Relaxed surfaces of Cu2Au3 (P4132)

Miller indices refer to the conventional cell with roughly a = 6.8 Å. A slab's termination, or an adsorbate's site, needn't be the most stable one. Unless it was free, the lattice is the bulk crystal's, which may come from another functional.

A (310) slab (60 Au and 40 Cu atoms), relaxed in r2SCAN with the first 35 atoms held:
100
Lattice="6.7241 0 0 0 21.2633 0 0 0 24.4979" pbc="T T F"
Cu 3.793 3.462 10.3
Cu 0.431 16.738 10.327
Au 2.003 5.684 10.353
Au 2.522 10.508 10.517
Au 0.322 12.266 10.477
Cu 2.931 13.276 10.572
Cu 2.112 18.592 10.572
Au 4.203 20.528 10.721
Au 1.359 2.29 10.805
Au 3.04 15.987 11.009
Cu 4.612 5.589 11.363
Cu 1.25 8.233 11.39
Au 6.402 19.097 11.744
Au 4.721 11.531 11.948
Au 0.841 14.557 12.032
Cu 6.293 0.545 12.181
Au 5.884 3.313 12.236
Cu 5.474 16.493 12.181
Au 3.684 1.555 12.276
Au 5.365 8.138 12.4
Cu 3.793 18.347 12.426
Cu 0.431 10.359 12.454
Au 2.003 20.568 12.48
Au 2.522 4.129 12.644
Au 0.322 5.887 12.604
Cu 2.931 6.897 12.699
Cu 2.112 12.213 12.699
Au 4.203 14.149 12.847
Au 1.359 17.175 12.931
Au 3.04 9.608 13.135
Cu 1.25 1.854 13.517
Cu 4.612 20.473 13.489
Au 6.402 12.718 13.871
Au 4.721 5.152 14.074
Au 0.841 8.178 14.158
Cu 0.967 20.917 7.341
Cu 4.65 18.315 7.415
Au 6.277 10.786 7.677
Au 4.655 2.852 7.901
Au 0.72 6.233 7.935
Cu 6.295 13.366 8.003
Au 6.027 16.028 8.002
Au 5.208 20.927 8.041
Cu 5.598 8.109 8.065
Au 3.726 14.347 8.105
Au 2.034 12.138 8.188
Cu 0.321 1.842 8.3
Cu 3.849 9.926 8.279
Au 2.512 16.928 8.308
Au 0.341 18.619 8.274
Cu 2.86 19.653 8.44
Au 2.787 1.045 8.509
Cu 2.13 3.74 8.483
Au 1.463 8.843 8.468
Au 4.26 5.59 8.591
Cu 4.582 12.05 9.23
Cu 1.313 14.645 9.188
Au 6.457 4.169 9.537
Au 4.71 17.871 9.902
Au 0.78 20.91 9.942
Au 3.673 7.916 10.018
Cu 5.397 1.556 10.106
Cu 6.255 6.912 10.121
Au 5.952 9.658 10.177
Au 5.393 14.533 10.311
Cu 5.464 10.118 14.282
Cu 6.283 15.415 14.275
Au 3.685 16.42 14.393
Au 5.867 18.195 14.37
Au 5.423 1.714 14.529
Cu 0.418 3.962 14.509
Cu 3.768 11.945 14.518
Au 2.028 14.146 14.564
Cu 2.898 0.529 14.749
Cu 2.068 5.837 14.72
Au 2.611 19.035 14.694
Au 0.331 20.754 14.884
Au 4.19 7.766 14.982
Au 1.252 10.788 15.202
Au 3.12 3.248 15.339
Cu 4.662 14.116 15.644
Cu 1.217 16.62 15.644
Au 0.924 1.85 16.286
Cu 6.228 9.052 16.349
Cu 5.508 3.706 16.366
Au 6.118 6.422 16.386
Au 4.84 19.832 16.447
Au 3.607 9.966 16.476
Au 5.648 11.801 16.494
Cu 3.696 5.601 16.555
Cu 0.5 18.741 16.606
Au 1.911 7.632 16.689
Au 0.36 14.287 16.739
Au 5.417 16.549 16.686
Au 2.789 12.668 16.849
Cu 2.256 20.57 16.81
Au 4.094 1.183 16.931
Au 1.276 4.607 16.921
Cu 2.912 15.32 16.887
Au 2.922 17.89 17.188

A (100) slab (24 Au and 16 Cu atoms), relaxed in r2SCAN:
40
Lattice="6.7241 0 0 0 6.7241 0 0 0 27.0236" pbc="T T F"
Au 3.955 2.02 7.271
Cu 2.936 6.303 7.452
Au 2.02 3.842 7.675
Cu 4.665 4.577 8.075
Au 0.366 6.012 8.117
Au 6.397 2.52 8.603
Cu 2.013 1.329 8.891
Au 4.79 0.294 9.267
Cu 3.795 2.939 9.754
Au 2.51 5.405 9.93
Au 5.897 4.676 10.437
Cu 0.441 0.427 10.599
Au 1.332 3.016 10.949
Cu 5.503 2.11 11.389
Au 3.097 0.9 11.483
Au 3.696 4.189 12.163
Cu 1.252 5.453 12.284
Au 5.386 6.394 12.639
Cu 6.313 3.778 13.094
Au 0.881 1.356 13.182
Au 4.243 2.006 13.842
Cu 2.951 6.308 13.93
Au 2.023 3.692 14.385
Cu 4.614 4.633 14.739
Au 0.333 5.898 14.861
Au 6.459 2.462 15.541
Cu 2.141 1.252 15.635
Au 4.694 0.346 16.075
Cu 3.803 2.935 16.425
Au 2.535 5.41 16.587
Au 5.872 4.681 17.094
Cu 0.433 0.423 17.27
Au 1.428 3.068 17.756
Cu 5.375 2.033 18.132
Au 3.035 0.842 18.42
Au 3.728 4.074 18.907
Cu 1.303 5.509 18.949
Au 5.382 6.244 19.348
Cu 6.298 3.783 19.572
Au 0.593 1.342 19.752

A (211) slab (48 Au and 32 Cu atoms), relaxed in r2SCAN:
80
Lattice="9.5093 0 0 0 11.6464 0 0 0 25.0973" pbc="T T F"
Au 8.056 10.138 7.325
Au 6.947 3.106 7.428
Cu 8.758 1.136 7.522
Au 1.167 10.8 7.488
Cu 9.409 3.702 7.932
Au 5.031 8.188 7.907
Au 3.93 10.741 8.012
Au 6.303 0.517 8.345
Cu 7.676 7.624 8.251
Cu 2.384 8.557 8.347
Au 0.623 6.341 8.362
Cu 2.304 4.149 8.518
Au 3.903 1.824 8.846
Cu 7.669 5.205 8.804
Au 5.052 4.353 9.049
Cu 0.067 8.914 9.111
Au 1.213 1.8 9.165
Au 3.217 6.384 9.53
Cu 8.91 11.354 9.541
Au 6.678 9.667 9.648
Au 8.016 2.279 9.863
Au 2.043 10.858 10.087
Au 5.931 6.788 10.151
Cu 4.114 8.972 10.215
Au 0.38 4.336 10.446
Cu 4.77 11.437 10.519
Au 8.692 6.898 10.738
Cu 3.035 3.646 10.778
Au 1.683 8.225 11.12
Au 5.505 2.445 11.161
Cu 7.166 4.6 11.207
Cu 7.129 0.202 11.255
Cu 2.992 1.275 11.486
Au 8.721 9.593 11.647
Au 0.383 0.513 11.913
Cu 4.786 5.069 11.856
Au 2.098 5.719 12.231
Cu 4.201 7.488 12.211
Au 6 9.566 12.336
Au 3.244 10.161 12.473
Au 7.998 2.456 12.625
Au 1.245 3.051 12.761
Cu 8.956 5.129 12.886
Au 6.853 6.898 12.866
Au 5.137 0.457 13.184
Cu 0.032 7.547 13.241
Au 3.966 3.023 13.451
Cu 7.746 11.342 13.611
Cu 2.374 0.769 13.842
Cu 2.411 8.017 13.89
Au 0.751 10.172 13.936
Au 6.438 4.392 13.977
Cu 7.789 8.971 14.32
Au 3.937 5.719 14.36
Cu 0.015 1.18 14.578
Au 5.134 8.281 14.651
Cu 8.868 3.645 14.882
Au 1.177 5.829 14.947
Au 6.797 1.759 15.01
Au 3.261 10.338 15.234
Au 1.924 2.95 15.449
Cu 4.156 1.262 15.557
Au 7.972 6.233 15.568
Au 5.967 10.817 15.932
Cu 4.822 3.703 15.986
Au 0.298 8.264 16.048
Cu 2.914 7.412 16.294
Au 8.658 10.793 16.251
Cu 7.059 8.468 16.579
Au 5.378 6.276 16.735
Au 1.548 0.454 16.753
Cu 7.139 4.06 16.75
Cu 2.921 4.993 16.846
Au 8.685 1.876 17.086
Au 0.277 4.429 17.191
Cu 4.654 8.914 17.166
Au 5.922 1.817 17.609
Cu 4.003 11.481 17.576
Au 2.192 9.511 17.669
Au 3.302 2.479 17.772
